Relaxed structures: Zn(0001) on NaF(001) (rock salt structure)

The metal film is strained to fit the substrate, and the learned potential PET-MAD placed it. DFT then relaxed the substrate's upper half and the film's two nearest planes, with the rest of the film rigid.

The interface (32 F, 32 Na and 56 Zn atoms), relaxed in r2SCAN+rVV10:
120
Lattice="3.2319 3.2319 0 -12.9278 12.9278 0 0 0 28.1201" pbc="T T F"
Na 0.001 3.228 5.533
F -1.614 4.845 5.5
F 1.618 4.845 5.5
Na -3.231 6.46 5.533
Na 0.001 6.46 5.533
F -4.846 8.077 5.5
F -1.614 8.077 5.5
Na -6.463 9.692 5.533
Na -3.231 9.692 5.533
F -8.078 11.309 5.5
F -4.846 11.309 5.5
Na -9.695 12.924 5.533
Na -6.463 12.924 5.533
F -11.31 14.54 5.5
F -8.078 14.54 5.5
Na -9.695 16.156 5.533
F 0 0 7.819
Na -1.616 1.616 7.819
Na 1.616 1.616 7.819
F -3.232 3.232 7.819
F 0 3.232 7.819
Na -4.848 4.848 7.819
Na -1.616 4.848 7.819
F -6.464 6.464 7.819
F -3.232 6.464 7.819
Na -8.08 8.08 7.819
Na -4.848 8.08 7.819
F -9.696 9.696 7.819
F -6.464 9.696 7.819
Na -11.312 11.312 7.819
Na -8.08 11.312 7.819
F -9.696 12.928 7.819
F -1.607 1.624 10.127
F 1.612 1.636 10.117
Na -3.225 3.241 10.094
Na 0.009 3.24 10.132
F -1.597 4.845 10.122
F -4.849 4.865 10.112
Na -6.454 6.472 10.144
Na -3.221 6.468 10.103
F -8.072 8.089 10.143
F -4.838 8.088 10.129
Na -9.687 9.705 10.141
Na -6.455 9.704 10.099
F -11.293 11.309 10.108
F -8.07 11.319 10.13
Na -12.917 12.933 10.093
Na -9.691 12.939 10.099
F -0.005 0.034 12.323
F -3.198 3.227 12.323
F -6.451 9.715 12.326
F -9.664 12.927 12.344
Na -1.598 1.633 12.416
Na -4.797 4.824 12.405
Na -1.629 4.89 12.434
F -3.237 6.499 12.374
Na -4.839 8.107 12.422
Na -8.06 11.328 12.424
Na -11.335 11.364 12.404
Na -11.266 14.527 12.426
Na -8.063 8.095 12.464
F 0.021 3.248 12.627
F -6.418 6.457 12.57
F -9.703 9.741 12.593
Zn 0.053 3.266 14.95
Zn -6.203 6.296 15.001
Zn -9.84 9.932 14.994
Zn -3.616 6.947 15.293
Zn -9.179 12.505 15.378
Zn -0.635 0.723 15.451
Zn -2.485 2.57 15.461
Zn -4.35 4.445 15.546
Zn -5.471 8.789 15.519
Zn -7.336 10.655 15.516
Zn -11.693 11.787 15.547
Zn -1.776 5.098 15.574
Zn -8.022 8.111 15.582
Zn -11.04 14.363 15.571
Zn -1.012 2.203 17.821
Zn -2.857 4.04 17.85
Zn -2.183 6.595 17.847
Zn -4.006 8.427 17.839
Zn -5.862 10.275 17.849
Zn -7.711 12.131 17.838
Zn -9.547 13.961 17.847
Zn 1.512 2.904 17.861
Zn -0.313 4.728 17.864
Zn -4.72 5.904 17.852
Zn -6.544 7.723 17.854
Zn -8.417 9.594 17.854
Zn -10.238 11.421 17.856
Zn -12.104 13.287 17.852
Zn -0.626 0.743 20.176
Zn -2.473 2.59 20.176
Zn 0.067 3.282 20.176
Zn -4.319 4.436 20.176
Zn -1.78 5.129 20.176
Zn -6.166 6.283 20.176
Zn -3.627 6.976 20.176
Zn -8.013 8.13 20.176
Zn -5.474 8.822 20.176
Zn -9.86 9.977 20.176
Zn -7.321 10.669 20.176
Zn -11.707 11.824 20.176
Zn -9.167 12.516 20.176
Zn -11.014 14.363 20.176
Zn -1.01 2.205 22.546
Zn 1.529 2.897 22.546
Zn -2.857 4.051 22.546
Zn -0.318 4.744 22.546
Zn -4.704 5.898 22.546
Zn -2.165 6.591 22.546
Zn -6.551 7.745 22.546
Zn -4.012 8.438 22.546
Zn -8.398 9.592 22.546
Zn -5.858 10.285 22.546
Zn -10.245 11.439 22.546
Zn -7.705 12.131 22.546
Zn -12.091 13.286 22.546
Zn -9.552 13.978 22.546

The substrate's slab alone (32 F and 32 Na atoms), relaxed in r2SCAN+rVV10:
64
Lattice="3.2319 3.2319 0 -12.9278 12.9278 0 0 0 28.1201" pbc="T T F"
Na 0.001 3.228 5.533
F -1.614 4.845 5.5
F 1.618 4.845 5.5
Na -3.231 6.46 5.533
Na 0.001 6.46 5.533
F -4.846 8.077 5.5
F -1.614 8.077 5.5
Na -6.463 9.692 5.533
Na -3.231 9.692 5.533
F -8.078 11.309 5.5
F -4.846 11.309 5.5
Na -9.695 12.924 5.533
Na -6.463 12.924 5.533
F -11.31 14.54 5.5
F -8.078 14.54 5.5
Na -9.695 16.156 5.533
F 0 0 7.819
Na -1.616 1.616 7.819
Na 1.616 1.616 7.819
F -3.232 3.232 7.819
F 0 3.232 7.819
Na -4.848 4.848 7.819
Na -1.616 4.848 7.819
F -6.464 6.464 7.819
F -3.232 6.464 7.819
Na -8.08 8.08 7.819
Na -4.848 8.08 7.819
F -9.696 9.696 7.819
F -6.464 9.696 7.819
Na -11.312 11.312 7.819
Na -8.08 11.312 7.819
F -9.696 12.928 7.819
Na 0 0 10.105
F -1.616 1.616 10.105
F 1.616 1.616 10.105
Na -3.232 3.232 10.105
Na 0 3.232 10.105
F -4.848 4.848 10.105
F -1.616 4.848 10.105
Na -6.464 6.464 10.105
Na -3.232 6.464 10.105
F -8.08 8.08 10.105
F -4.848 8.08 10.105
Na -9.696 9.696 10.105
Na -6.464 9.696 10.105
F -11.312 11.312 10.105
F -8.08 11.312 10.105
Na -9.696 12.928 10.105
F 0 0.001 12.426
Na -1.616 1.617 12.388
Na 1.616 1.617 12.388
F -3.232 3.233 12.426
F 0 3.233 12.426
Na -4.848 4.849 12.388
Na -1.616 4.849 12.388
F -6.464 6.465 12.426
F -3.232 6.465 12.426
Na -8.08 8.081 12.388
Na -4.848 8.081 12.388
F -9.695 9.697 12.426
F -6.464 9.697 12.426
Na -11.312 11.313 12.388
Na -8.08 11.313 12.388
F -9.695 12.929 12.426

The strained film alone (56 Zn atoms), relaxed in r2SCAN+rVV10:
56
Lattice="3.2319 3.2319 0 -12.9278 12.9278 0 0 0 28.1201" pbc="T T F"
Zn -0.057 1.308 14.525
Zn -1.904 3.155 14.525
Zn 0.635 3.848 14.525
Zn -3.751 5.002 14.525
Zn -1.212 5.695 14.525
Zn -5.598 6.849 14.525
Zn -3.058 7.541 14.525
Zn -7.444 8.696 14.525
Zn -4.905 9.388 14.525
Zn -9.291 10.543 14.525
Zn -6.752 11.235 14.525
Zn -11.138 12.389 14.525
Zn -8.599 13.082 14.525
Zn -10.446 14.929 14.525
Zn -0.438 2.772 16.936
Zn 2.102 3.464 16.936
Zn -2.284 4.618 16.936
Zn 0.255 5.311 16.936
Zn -4.131 6.465 16.936
Zn -1.592 7.158 16.936
Zn -5.978 8.312 16.936
Zn -3.439 9.005 16.936
Zn -7.825 10.159 16.936
Zn -5.286 10.851 16.936
Zn -9.672 12.006 16.936
Zn -7.132 12.698 16.936
Zn -11.519 13.852 16.936
Zn -8.979 14.545 16.936
Zn -0.053 1.313 19.287
Zn -1.9 3.16 19.287
Zn 0.639 3.853 19.287
Zn -3.747 5.007 19.287
Zn -1.207 5.7 19.287
Zn -5.594 6.854 19.287
Zn -3.054 7.546 19.287
Zn -7.44 8.701 19.287
Zn -4.901 9.393 19.287
Zn -9.287 10.548 19.287
Zn -6.748 11.24 19.287
Zn -11.134 12.394 19.287
Zn -8.595 13.087 19.287
Zn -10.441 14.934 19.287
Zn -0.438 2.776 21.657
Zn 2.102 3.468 21.657
Zn -2.285 4.622 21.657
Zn 0.255 5.315 21.657
Zn -4.131 6.469 21.657
Zn -1.592 7.162 21.657
Zn -5.978 8.316 21.657
Zn -3.439 9.008 21.657
Zn -7.825 10.163 21.657
Zn -5.286 10.855 21.657
Zn -9.672 12.01 21.657
Zn -7.133 12.702 21.657
Zn -11.519 13.857 21.657
Zn -8.979 14.549 21.657
